Relaxed structures from a DFT study of one Ca atom on free-standing graphene with a divacancy whose 4 rim atoms are replaced by O

They can include metastable forms and reference structures, such as a clean host or a free molecule. Learned potentials proposed many of the starting structures, and made any amorphous part.

A slab (C66CaO4), relaxed in r2SCAN+rVV10:
71
Lattice="14.7285 0 0 -7.3642 12.7552 0 0 0 14" pbc="T T F"
O 1.85 0.423 6.272
O -0.562 1.814 6.282
C 1.856 1.815 6.45
C 4.31 1.786 6.542
C 0.641 2.517 6.452
C 3.084 2.502 6.528
C 0.622 3.924 6.532
C -0.61 4.627 6.548
C 4.279 0.373 6.586
C 6.744 0.355 6.641
C 11.741 1.716 6.64
C 6.766 1.771 6.622
C 5.537 2.479 6.581
C 8.001 2.471 6.64
C 12.917 2.498 6.588
C -1.82 3.894 6.589
C 3.072 3.908 6.569
C 5.534 3.897 6.595
C 7.997 3.882 6.639
C 1.846 4.616 6.571
C 4.306 4.609 6.591
C 6.762 4.595 6.625
C 11.674 4.6 6.64
C -3.067 6.02 6.643
C -0.624 6.036 6.587
C 1.836 6.036 6.594
C 4.296 6.017 6.609
C 6.75 6.008 6.643
C -1.852 6.746 6.627
C 0.605 6.743 6.6
C 3.061 6.73 6.61
C 5.523 6.714 6.631
C 3.051 8.142 6.633
C -1.864 8.166 6.644
C 0.595 8.155 6.63
C -0.64 8.868 6.643
C 1.825 8.852 6.647
C -4.387 11.028 6.638
C -4.3 12.437 6.589
C -1.856 12.412 6.639
C 9.213 0.339 6.663
C 11.651 0.316 6.692
C 9.238 1.756 6.657
C 10.477 2.447 6.653
C 10.458 3.87 6.65
C 9.224 4.583 6.652
C 9.212 6.004 6.661
C 7.98 6.717 6.671
C 10.426 6.727 6.658
C -4.316 8.149 6.663
C 5.511 8.133 6.65
C 7.965 8.123 6.698
C 4.285 8.841 6.651
C 6.732 8.829 6.691
C -3.101 8.88 6.659
C 9.179 8.854 6.69
C -5.555 10.249 6.687
C 4.278 10.246 6.695
C 6.709 10.236 6.739
C -3.122 10.298 6.654
C -0.646 10.282 6.655
C 1.824 10.271 6.674
C 5.507 10.93 6.742
C -1.88 10.994 6.651
C 0.591 10.982 6.664
C 3.049 10.961 6.702
C 0.61 12.394 6.657
C 3.076 12.378 6.693
O 7.917 10.937 6.872
O 5.512 12.326 6.878
Ca 0.147 0.247 7.728

A slab (C66CaO4, net moment 1 μB), relaxed in r2SCAN+rVV10:
71
Lattice="14.7285 0 0 -7.3642 12.7552 0 0 0 14" pbc="T T F"
C 9.214 0.344 6.345
C 6.748 0.358 6.338
C 4.31 1.793 6.342
C 6.768 1.772 6.335
C 9.238 1.759 6.343
C 3.084 2.509 6.336
C 5.534 2.482 6.332
C 8.001 2.473 6.335
C 10.478 2.453 6.347
C 0.629 3.927 6.335
C 3.076 3.914 6.315
C 5.535 3.901 6.32
C 7.998 3.885 6.331
C 10.459 3.874 6.341
C -0.605 4.63 6.341
C 1.849 4.622 6.315
C 4.309 4.612 6.31
C 6.763 4.598 6.322
C 9.222 4.589 6.335
C 11.673 4.603 6.342
C -3.066 6.024 6.337
C -0.619 6.035 6.331
C 1.838 6.039 6.309
C 4.298 6.021 6.303
C 6.753 6.01 6.321
C 9.213 6.007 6.337
C -1.852 6.748 6.334
C 0.609 6.745 6.318
C 3.063 6.734 6.303
C 5.523 6.716 6.31
C 7.981 6.721 6.335
C 10.428 6.731 6.339
C 3.052 8.143 6.31
C 5.512 8.134 6.318
C 7.966 8.126 6.348
C -4.311 8.153 6.345
C -1.861 8.167 6.334
C 0.598 8.157 6.321
C 4.286 8.842 6.317
C 6.732 8.829 6.341
C -3.098 8.881 6.342
C -0.636 8.87 6.33
C 1.827 8.854 6.32
C 4.277 10.246 6.341
C -3.117 10.302 6.346
C -0.64 10.282 6.335
C 1.828 10.273 6.334
C -1.876 10.996 6.341
C 0.594 10.984 6.336
C 3.052 10.963 6.348
C -1.853 12.411 6.343
C 0.613 12.398 6.339
C 11.653 0.317 6.371
O 1.844 0.427 6.404
C 4.281 0.373 6.353
C 11.741 1.724 6.358
O -0.554 1.811 6.403
C 1.856 1.825 6.353
C 0.65 2.521 6.352
C 12.916 2.504 6.363
C -1.819 3.895 6.352
C 9.181 8.86 6.359
C 6.711 10.234 6.365
C -5.555 10.252 6.371
C 5.506 10.93 6.365
O 7.915 10.944 6.426
C -4.38 11.031 6.358
O 5.517 12.328 6.425
C -4.292 12.439 6.363
C 3.08 12.382 6.359
Ca 0.004 0.011 7.697

A slab (C66CaO4), relaxed in r2SCAN+rVV10:
71
Lattice="14.7285 0 0 -7.3642 12.7552 0 0 0 14" pbc="T T F"
O 13.543 2.025 5.91
Ca 0.134 0.506 6.635
C 12.789 2.517 6.819
C 11.656 1.741 7.277
C -1.837 3.88 7.291
O 5.482 12.361 7.335
C 11.625 0.332 7.373
C 10.439 2.463 7.509
C 10.44 3.885 7.523
C -0.591 4.556 7.496
C 11.672 4.588 7.481
C 6.726 10.275 7.541
C 5.512 10.962 7.498
O 7.942 10.968 7.463
C 3.074 12.386 7.544
C 9.21 0.349 7.628
C 9.22 1.762 7.639
C 9.22 4.604 7.627
C -3.062 6.014 7.574
C -0.604 5.982 7.583
C 9.213 6.024 7.635
C -1.835 6.717 7.578
C 10.438 6.736 7.619
C -1.842 8.142 7.632
C -4.297 8.16 7.64
C 7.968 8.152 7.618
C 6.742 8.861 7.615
C 9.194 8.882 7.62
C -5.547 10.274 7.628
C 4.288 10.259 7.575
C 3.062 10.96 7.593
C 7.996 2.48 7.734
C 0.637 3.832 7.737
C 7.995 3.899 7.717
C 1.846 6.008 7.738
C 6.76 6.029 7.721
C 0.617 6.708 7.675
C 3.071 6.722 7.743
C 5.533 6.734 7.728
C 7.984 6.742 7.659
C 0.611 8.129 7.676
C 3.064 8.137 7.692
C 5.521 8.151 7.666
C -0.616 8.846 7.664
C 1.837 8.84 7.678
C 4.293 8.847 7.651
C -3.078 8.87 7.654
C -3.095 10.293 7.71
C -0.618 10.266 7.698
C 1.84 10.26 7.653
C -4.351 11.032 7.741
C -1.854 10.984 7.737
C 0.608 10.973 7.684
C 0.622 12.393 7.7
C 6.765 0.351 7.775
C 6.78 1.772 7.807
C 5.548 3.909 7.85
C 1.845 4.586 7.807
C 6.771 4.613 7.771
C 4.309 6.029 7.779
C -1.826 12.397 7.796
C 4.317 0.363 7.888
C 4.348 1.792 7.943
C 0.671 2.407 7.913
C 5.56 2.489 7.88
C 3.096 3.913 7.894
C 4.322 4.619 7.852
C -4.261 12.442 7.892
C 1.907 1.856 8.015
C 3.141 2.507 7.966
O 1.935 0.404 8.09
